Relaxed structures: amorphous Ge8Sb5Te87

A learned potential made each cell by melting and quenching, and DFT then relaxed it at 0 K.

A cell of the glass, with its volume free (Ge8Sb4Te85), relaxed in r2SCAN+rVV10:
97
Lattice="15.086 0 0 0 15.086 0 0 0 15.086" pbc="T T T"
Ge 6.278 0.482 0.061
Sb 9.147 7.1 0.145
Ge 3.292 8.055 0.08
Te 6.31 6.707 0.427
Ge 6.323 9.312 0.529
Te 3.855 12.637 0.732
Te 6.175 3.03 0.855
Te 15.014 1.395 1.006
Te 8.796 9.877 1.173
Te 1.963 6.343 1.725
Te 12.116 9.97 1.837
Te 0.382 12.591 1.827
Te 7.051 13.847 1.849
Te 13.006 5.67 1.958
Te 14.39 8.087 2.034
Te 4.23 9.818 2.01
Te 9.471 0.108 2.359
Te 3.583 1.924 2.421
Te 9.65 3.792 2.37
Sb 12.863 12.613 3.04
Ge 1.11 0.087 3.12
Te 9.585 6.534 3.106
Te 12.285 1.805 3.464
Te 1.235 3.094 3.604
Te 6.907 6.639 3.958
Te 1.342 10.723 4.001
Te 3.422 6.869 4.15
Te 7.442 10.978 4.284
Te 6.63 2.987 4.75
Te 13.303 5.171 4.792
Te 13.961 15.063 4.783
Sb 4.204 12.49 4.923
Te 4.57 1.043 5.004
Te 10.395 13.446 4.98
Te 9.603 9.587 5.323
Te 8.447 0.697 5.435
Te 13.242 7.998 5.449
Te 13.913 11.357 5.481
Ge 10.746 2.155 5.601
Te 10.636 4.728 6.043
Te 1.725 6.135 6.199
Te 4.266 9.752 6.197
Te 2.407 3.434 6.302
Te 6.691 12.831 6.344
Ge 7.248 6.433 6.608
Te 2.574 13.959 6.603
Te 1.543 9.528 6.69
Te 11.373 11.813 7.032
Te 7.995 4.019 7.463
Te 8.897 8.219 7.619
Te 14.163 2.482 7.704
Te 11.7 1.204 7.843
Te 5.091 0.012 7.921
Te 12.517 7.701 8.077
Te 5.202 6.707 8.289
Te 7.947 0.895 8.363
Te 4.584 3.916 8.491
Te 13.413 13.514 8.736
Te 5.257 9.976 8.775
Te 14.851 6.587 9.196
Te 1.798 11.745 9.351
Te 9.659 4.821 9.649
Te 9.229 13.272 9.601
Te 13.796 4.154 10
Te 14.328 11.13 10.156
Te 2.087 0.903 10.265
Te 9.652 10.575 10.258
Te 2.856 8.992 10.491
Sb 6.503 13.054 10.455
Te 3.098 4.464 10.915
Ge 13.035 14.678 11.116
Te 6.242 0.702 11.185
Te 11.187 1.474 11.317
Te 2.852 13.378 11.487
Te 7.732 4.849 11.633
Te 4.204 6.841 11.78
Te 11.292 6.752 11.899
Te 0.379 8.551 12.033
Te 0.021 1.214 12.097
Te 8.475 7.592 12.237
Te 12.52 12.684 12.703
Te 5.599 9.943 13.098
Te 9.782 10.427 13.078
Te 8.139 0.348 13.241
Te 7.072 12.537 13.23
Te 4.812 3.596 13.388
Te 13.3 5.186 13.535
Ge 3.351 11.442 13.472
Te 1.015 5.408 13.831
Te 11.927 8.674 13.945
Te 12.043 1.592 13.962
Te 0.4 14.372 14.227
Te 3.831 0.032 14.301
Te 1.323 9.876 14.362
Te 2.25 2.914 14.576
Te 8.925 3.935 14.737
Te 11.213 14.155 14.824

A cell of the glass, with its volume free (Ge8Sb6Te88), relaxed in r2SCAN+rVV10:
102
Lattice="15.4391 0 0 0 15.4391 0 0 0 15.4391" pbc="T T T"
Te 13.292 0.646 0.577
Te 10.427 3.001 0.974
Te 8.237 1.31 1.189
Te 12.51 11.449 1.248
Te 4.062 12.773 1.168
Sb 14.69 13.61 1.236
Te 9.648 5.675 1.422
Te 10.701 9.241 1.532
Te 0.036 5.944 1.724
Te 14.86 10.013 1.701
Ge 2.203 7.37 1.784
Te 8.112 12.886 1.871
Te 4.004 5.408 2.027
Ge 1.662 3.759 2.361
Te 1.513 14.727 2.454
Te 5.138 0.175 2.635
Te 14.334 2.231 2.725
Te 5.324 9.129 2.898
Sb 8.576 10.285 3.252
Te 6.241 2.625 3.713
Te 11.063 15.247 3.663
Te 2.613 9.032 3.82
Ge 6.344 6.81 3.989
Sb 11.738 2.621 4.122
Te 13.428 13.87 4.161
Te 6.051 13.54 4.371
Ge 15.133 0.407 4.74
Te 13.005 5.629 4.715
Te 9.85 7.685 4.755
Te 13.843 10.166 4.871
Te 10.339 11.763 4.919
Te 3.913 5.992 5.017
Te 8.681 1.54 5.392
Te 2.318 1.954 5.431
Te 15.41 8.013 5.391
Ge 4.47 3.381 5.53
Te 15.309 3.969 5.463
Ge 11.389 9.534 5.872
Te 6.729 10.663 5.887
Te 3.418 13.111 5.881
Te 13.197 1.907 6.507
Te 7.318 7.52 6.62
Te 7.841 4.659 6.731
Te 10.792 0.023 6.803
Te 4.062 9.806 6.933
Te 6.698 15.247 6.938
Te 0.637 13.403 7.022
Te 11.662 5.922 7.174
Te 8.533 11.77 7.745
Te 4.648 7.124 7.794
Te 5.51 3.664 7.938
Te 1.289 8.948 7.923
Ge 14.896 11.153 8.042
Te 12.025 9.036 8.436
Te 4.667 13.661 8.396
Te 14.134 5.616 8.523
Te 2.969 1.275 8.601
Te 12.145 11.897 8.557
Te 7.596 1.335 9.217
Te 0.668 2.754 9.226
Te 10.143 0.17 9.634
Te 13.93 15.25 9.605
Te 1.794 5.294 9.652
Ge 1.007 14.17 9.653
Te 2.665 10.712 9.81
Te 6.889 11.673 10.022
Te 10.678 3.275 10.144
Te 7.449 5.777 10.568
Te 10.489 6.103 10.732
Te 0.186 11.628 10.651
Te 5.863 14.919 11.124
Te 13.443 6.348 11.182
Te 11.227 11.981 11.21
Te 8.961 10.152 11.296
Te 3.857 1.41 11.389
Te 12.733 9.14 11.487
Te 6.45 8.025 11.861
Te 3.322 5.11 11.974
Te 14.741 3.002 12.115
Te 3.548 13.499 12.243
Sb 13.983 0.283 12.41
Te 7.369 3.351 12.537
Te 11.164 0.343 13.042
Sb 10.616 3.115 12.989
Te 4.382 10.899 12.962
Te 0.986 8.493 13.269
Te 7.372 0.728 14.035
Te 1.548 5.417 14.123
Te 0.473 12.88 14.147
Te 10.017 6.514 14.214
Te 14.068 9.702 14.312
Te 12.884 6.494 14.417
Te 9.633 10.057 14.357
Te 13.266 3.653 14.464
Te 5.71 4.576 14.523
Te 6.855 7.285 14.491
Te 4.494 1.801 14.85
Sb 2.595 14.541 14.931
Te 6.141 11.836 14.993
Te 9.882 12.732 15.073
Te 1.789 2.745 15.212
Te 2.71 9.148 15.319

A cell of the glass, with its volume free (Ge8Sb4Te85), relaxed in r2SCAN+rVV10:
97
Lattice="15.1256 0 0 0 15.1256 0 0 0 15.1256" pbc="T T T"
Te 9.765 10.522 0.052
Te 13.549 11.323 0.481
Te 10.351 6.24 0.746
Te 9.227 0.623 0.826
Ge 8.205 3.154 0.807
Te 14.332 6.972 0.828
Te 3.663 14.361 0.799
Te 2.7 8.801 0.873
Te 1.373 12.724 1.098
Te 12.161 13.656 1.351
Te 1.865 5.829 1.703
Te 13.001 4.447 1.78
Te 7.864 9.456 1.951
Te 5.693 5.549 2.516
Te 11.619 1.418 2.822
Te 0.344 3.619 2.855
Te 0 14.838 2.904
Te 13.857 10.055 3.021
Te 8.407 4.982 3.222
Sb 1.824 10.72 3.242
Te 10.45 12.389 3.228
Te 5.217 8.342 3.283
Ge 3.89 15.013 3.281
Te 6.534 14.366 3.418
Te 4.681 11.35 3.454
Te 3.602 2.4 3.847
Te 7.442 1.877 3.906
Te 10.829 8.373 3.934
Te 2.403 6.954 4.545
Te 13.814 1.6 4.679
Te 11.316 4.359 4.697
Ge 1.92 14.414 4.701
Sb 12.933 12.466 4.772
Te 12.887 6.788 5.034
Te 9.813 0.797 5.14
Te 8.622 7.225 5.111
Te 8.528 11.277 5.597
Te 0.509 5.007 5.685
Ge 6.915 13.286 5.837
Te 14.548 9.17 5.924
Te 1.07 12.251 5.873
Te 4.717 4.775 6.201
Te 2.207 1.342 6.288
Te 4.45 12.374 6.278
Sb 6.109 9.504 6.457
Te 12.301 14.768 6.689
Te 3.115 8.516 7.011
Te 12.48 10.725 6.97
Te 9.78 4.708 7.061
Te 7.833 0.064 7.411
Te 5.487 2.641 7.778
Te 6.827 7.33 8.441
Te 10.56 13.287 8.398
Te 11.014 2.657 8.508
Te 0.883 5.447 8.54
Sb 4.022 6.355 8.61
Te 10.625 7.645 8.609
Te 1.064 14.699 8.558
Te 4.056 13.787 8.945
Te 6.859 10.108 9.142
Te 7.257 4.003 9.405
Te 0.413 8.052 9.411
Te 6.92 13.407 9.793
Te 3.666 10.835 9.851
Te 1.057 1.964 10.035
Te 10.363 9.984 10.085
Te 0.932 11.305 10.164
Te 12.034 4.286 10.519
Te 12.255 13.897 10.609
Te 9.963 6.026 10.867
Te 3.363 8.109 11.131
Te 4.668 1.344 11.19
Te 4.863 4.211 11.47
Te 12.797 10.31 11.463
Te 13.682 7.694 11.589
Te 8.812 1.93 11.883
Te 5.924 7.234 11.897
Te 5.922 12.127 12.205
Ge 1.088 0.799 12.409
Te 2.102 4.681 12.443
Te 2.956 14.096 12.465
Te 10.4 13.273 12.596
Te 1.166 11.909 12.885
Ge 6.584 1.073 13.014
Te 8.275 9.355 13.121
Te 14.147 14.584 13.355
Ge 10.363 0.617 13.566
Te 12.669 1.8 13.835
Te 9.579 4.315 13.841
Te 0.624 8.743 14.113
Te 7.114 13.799 14.088
Te 1.521 2.688 14.199
Te 4.453 10.446 14.4
Te 11.974 8.013 14.503
Te 5.757 6.343 14.714
Te 5.781 2.521 15.028
Ge 6.467 8.84 14.956

A cell of the glass, with its volume free (Ge8Sb6Te88), relaxed in r2SCAN+rVV10:
102
Lattice="15.4196 0 0 0 15.4196 0 0 0 15.4196" pbc="T T T"
Te 9.071 4.079 0.493
Te 0.975 7.533 0.628
Te 4.547 10.109 0.625
Te 4.562 1.222 1.024
Te 13.402 10.255 0.99
Te 15.087 14.145 0.986
Te 6.684 6.138 1.426
Te 14.397 5.958 1.673
Te 1.473 1.858 1.806
Te 2.218 11.365 1.77
Te 10.542 8.033 2.028
Ge 11.402 1.798 2.29
Sb 0.275 9.464 2.54
Te 8.913 1.085 2.648
Te 4.478 7.542 2.635
Te 10.919 13.457 2.627
Te 4.303 14.423 2.691
Ge 5.382 3.092 2.88
Te 6.436 9.983 2.975
Te 2.876 4.112 3.111
Ge 12.367 11.345 3.106
Ge 8.344 7.172 3.331
Te 13.102 0.149 3.443
Te 14.739 2.57 3.604
Te 11.846 4.091 3.563
Te 7.527 12.509 3.657
Te 1.983 14.656 4.18
Te 9.156 4.683 4.275
Te 10.729 9.93 4.585
Te 14.438 11.968 4.563
Te 5.472 1.211 5.032
Te 4.186 6.019 5.052
Te 4.329 10.235 5.111
Te 8.98 15.31 5.187
Te 1.881 7.598 5.343
Te 12.757 8.064 5.304
Te 5.573 12.759 5.64
Ge 3.017 0.892 5.941
Te 1.428 3.039 6.157
Te 14.859 5.773 6.252
Te 7.72 7.977 6.368
Te 12.674 13.689 6.442
Te 14.875 9.679 6.505
Sb 10.046 6.246 6.699
Te 6.461 3.292 6.8
Te 2.241 11.5 6.782
Te 8.964 1.884 7.079
Te 0.275 14.453 7.396
Te 8.071 12.588 7.465
Te 14.469 1.656 7.563
Te 12.646 4.389 7.573
Te 11.754 0.556 8.131
Te 2.934 15.117 8.264
Te 12.364 11.661 8.368
Te 15.408 7.532 8.63
Te 2.531 3.826 8.669
Te 8.519 4.79 8.691
Ge 7.3 7.147 8.817
Te 11.104 8.108 9.116
Sb 2.72 10.312 9.281
Te 4.824 7.103 9.53
Te 5.539 10.381 9.548
Te 6.346 13.124 9.548
Te 5.218 2.489 9.639
Te 10.044 12.477 9.653
Sb 12.888 5.99 10.007
Sb 1.225 1.745 10.161
Te 14.649 9.573 10.476
Te 2.263 12.751 10.672
Te 11.1 15.22 10.747
Te 8.814 8.06 10.833
Te 7.425 1.061 10.929
Te 12.536 2.223 11.621
Te 15.343 3.961 11.654
Te 11.003 4.506 11.676
Te 2.197 5.638 11.843
Te 3.488 1.929 11.981
Te 5.891 7.794 12.344
Sb 4.234 11.847 12.445
Te 7.275 5.32 12.517
Te 13.805 7.828 12.512
Te 14.714 14.777 12.492
Te 5.405 15.177 12.51
Te 12.515 11.814 12.551
Te 8.155 10.9 12.93
Te 11.387 9.339 13.029
Te 8.449 2.577 13.346
Te 2.735 9.568 13.371
Te 0.191 10.805 13.358
Te 5.479 3.809 14.08
Te 7.379 13.199 14.249
Ge 0.702 13.3 14.159
Te 9.754 14.836 14.246
Te 3.257 5.44 14.409
Te 3.278 13.72 14.389
Te 0.567 2.741 14.737
Te 7.315 8.846 14.745
Ge 14.312 0.672 14.772
Te 13.007 5.433 14.767
Te 11.877 1.771 15.062
Te 10.347 6.428 15.053
Te 11.508 12.852 15.125

A cell of the glass, with its volume free (Ge8Sb4Te85), relaxed in r2SCAN+rVV10:
97
Lattice="15.2185 0 0 0 15.2185 0 0 0 15.2185" pbc="T T T"
Sb 6.945 6.423 0.009
Te 2.354 11.53 0.249
Te 7.123 3.543 0.367
Te 1.593 2.107 0.53
Te 10.923 4.608 1.07
Sb 3.194 4.624 1.23
Te 7.817 11.349 1.43
Te 4.024 9.205 1.545
Te 12.343 1.215 1.606
Te 5.625 13.086 1.667
Te 9.431 6.878 1.829
Te 0.042 0.045 1.891
Te 13.551 12.667 1.892
Te 13.285 6.825 2.049
Te 5.219 2.636 2.329
Te 5.237 6.68 2.261
Te 15.012 8.962 2.57
Te 2.851 14.63 2.727
Te 9.521 13.879 3.39
Te 11.036 9.884 3.548
Ge 12.228 14.445 3.49
Te 1.892 5.52 3.665
Te 9.226 3.264 4.045
Te 7.289 8.791 4.104
Sb 13.61 10.877 4.143
Ge 9.904 5.792 4.236
Te 14.575 3.451 4.36
Te 3.392 12.507 4.44
Te 6.521 4.112 4.468
Te 3.299 1.755 4.895
Te 12.404 6.111 4.883
Ge 9.901 11.799 4.924
Te 1.566 9.484 5.269
Te 12.445 1.968 5.438
Ge 0.746 1.666 5.659
Te 3.485 4.518 5.693
Te 7.57 10.96 5.755
Te 15.025 14.404 5.767
Te 8.09 6.707 5.938
Te 7.351 15.068 5.969
Sb 10.06 15.203 6.749
Te 2.211 13.541 6.807
Te 0.205 7.756 6.989
Te 4.88 8.066 7.037
Te 11.209 12.6 7.038
Te 10.921 8.455 7.064
Te 3.398 10.401 7.216
Te 9.481 3.884 7.363
Te 13.424 9.542 7.747
Ge 13.05 2.668 7.886
Te 12.222 5.231 8.022
Te 6.529 1.304 8.168
Te 0.461 2.51 8.195
Te 3.417 6.59 8.92
Te 7.395 12.059 9.306
Te 9.567 0.545 9.507
Te 6.213 5.142 9.497
Te 9.551 8.762 9.451
Te 0.29 14.313 9.45
Te 5.25 14.305 9.625
Te 12.348 0.919 9.737
Te 3.52 1.408 9.734
Te 14.506 5.677 9.852
Te 8.922 4.229 10.071
Te 0.001 11.689 10.336
Ge 10.633 6.505 10.41
Te 5.069 10.338 10.364
Te 6.714 7.458 10.924
Te 2.797 8.492 10.946
Te 12.51 11.932 10.916
Te 13.071 7.638 11.135
Te 3.415 12.492 11.279
Te 2.541 4.052 11.517
Te 1.863 0.089 11.558
Te 8.94 12.699 11.569
Te 12.19 3.596 12.135
Te 8.498 10.163 12.697
Te 6.534 14.987 12.701
Te 9.573 6.605 12.958
Te 4.903 7.108 13.055
Te 0.801 5.539 13.201
Te 13.918 15.181 13.151
Te 4.673 3.667 13.323
Te 9.986 1.962 13.368
Te 1.355 9.771 13.628
Te 12.785 11.664 13.684
Te 14.581 2.659 13.789
Te 11.195 9.272 13.769
Ge 11.728 5.502 13.932
Te 4.253 0.938 13.969
Te 4.611 12.841 14.177
Te 13.544 7.435 14.33
Ge 11.711 0.277 14.431
Te 10.258 13.333 14.589
Te 6.448 9.714 14.849
Te 8.191 0.143 15.024
Te 2.272 7.318 15.024

A cell of the glass, with its volume free (Ge8Sb6Te89), relaxed in r2SCAN+rVV10:
103
Lattice="15.4732 0 0 0 15.4732 0 0 0 15.4732" pbc="T T T"
Te 6.742 2.243 0.074
Te 9.494 3.393 0.544
Te 4.474 5.754 0.626
Te 3.795 10.66 0.578
Sb 14.78 0.32 0.912
Te 6.067 14.624 0.983
Te 12.617 2.153 1.119
Te 9.737 9.467 1.241
Te 0.953 11.559 1.251
Te 15.098 7.852 1.355
Te 13.383 11.559 1.487
Te 1.239 2.413 1.573
Te 8.785 14.43 2.068
Te 5.511 3.472 2.342
Te 8.57 5.393 2.307
Te 5.327 12.15 2.314
Te 10.862 7.01 2.46
Sb 4.145 7.743 2.706
Te 14.427 4.099 2.781
Te 1.321 13.798 2.977
Te 13.437 9.248 3.181
Te 7.438 9.477 3.209
Te 12.614 13.626 3.205
Te 1.456 7.111 3.347
Te 5.128 0.734 3.639
Te 1.652 1.39 4.248
Te 12.013 4.834 4.28
Te 8.761 2.201 4.391
Sb 8.729 11.806 4.624
Te 11.181 1.014 4.817
Te 14.871 13.062 4.87
Te 4.223 6.021 5.002
Te 8.225 7.497 5.024
Te 1.916 10.035 4.963
Te 14.578 2.199 5.064
Te 6.124 13.874 5.095
Te 11.367 10.672 5.496
Te 13.471 6.801 5.665
Te 5.002 10.182 5.984
Te 5.145 2.21 6.244
Ge 5.865 7.689 6.176
Te 2.13 12.55 6.398
Te 10.192 14.105 6.389
Sb 7.746 0.384 6.533
Te 11.514 8.272 6.924
Te 8.719 4.361 6.972
Te 0.723 8.66 7.054
Te 7.614 10.884 7.131
Te 15.051 0.307 7.319
Te 1.173 4.288 7.262
Te 3.585 0.553 7.812
Te 12.305 1.478 8.02
Te 14.086 11.043 8.102
Ge 1.359 1.923 8.384
Te 3.515 5.366 8.413
Ge 5.572 12.409 8.38
Te 9.428 2.176 8.517
Ge 1.09 11.725 8.699
Te 14.008 4.843 8.834
Te 6.039 7.261 8.767
Te 8.704 6.307 9.118
Te 9.71 13.724 9.207
Te 7.041 14.632 9.21
Te 2.41 9.52 9.308
Te 13.032 13.309 9.388
Te 0.881 13.772 10.297
Te 11.494 5.064 10.366
Te 14.714 7.721 10.418
Te 6.55 10.799 10.449
Te 12.802 1.214 10.723
Te 5.714 3.345 10.691
Ge 14.509 3.201 10.838
Te 10.503 9.137 10.829
Te 1.477 2.275 10.971
Te 3.54 14.238 11.034
Te 2.59 6.127 11.095
Ge 12.317 7.318 11.408
Sb 8.475 3.482 11.627
Te 3.944 10.088 11.864
Te 14.783 10.099 11.886
Ge 5.601 0.858 11.96
Te 12.13 12.887 12.027
Te 7.806 12.709 12.057
Te 6.35 6.887 12.404
Ge 4.425 4.892 12.615
Te 8.148 0.96 12.981
Te 13.774 4.042 13.227
Te 3.727 12.685 13.367
Sb 9.421 8.746 13.464
Te 1.516 9.566 13.522
Te 15.256 0.26 13.576
Te 14.352 13.088 13.661
Te 8.29 5.175 13.905
Te 1.479 6.794 13.918
Te 12.662 6.999 14.017
Te 4.081 1.805 14.138
Te 0.871 3.663 14.159
Te 7.798 10.976 14.246
Te 11.406 0.62 14.529
Te 11.853 9.69 14.588
Te 5.689 8.052 14.857
Te 3.172 14.913 15.277
Te 10.289 13.715 15.383
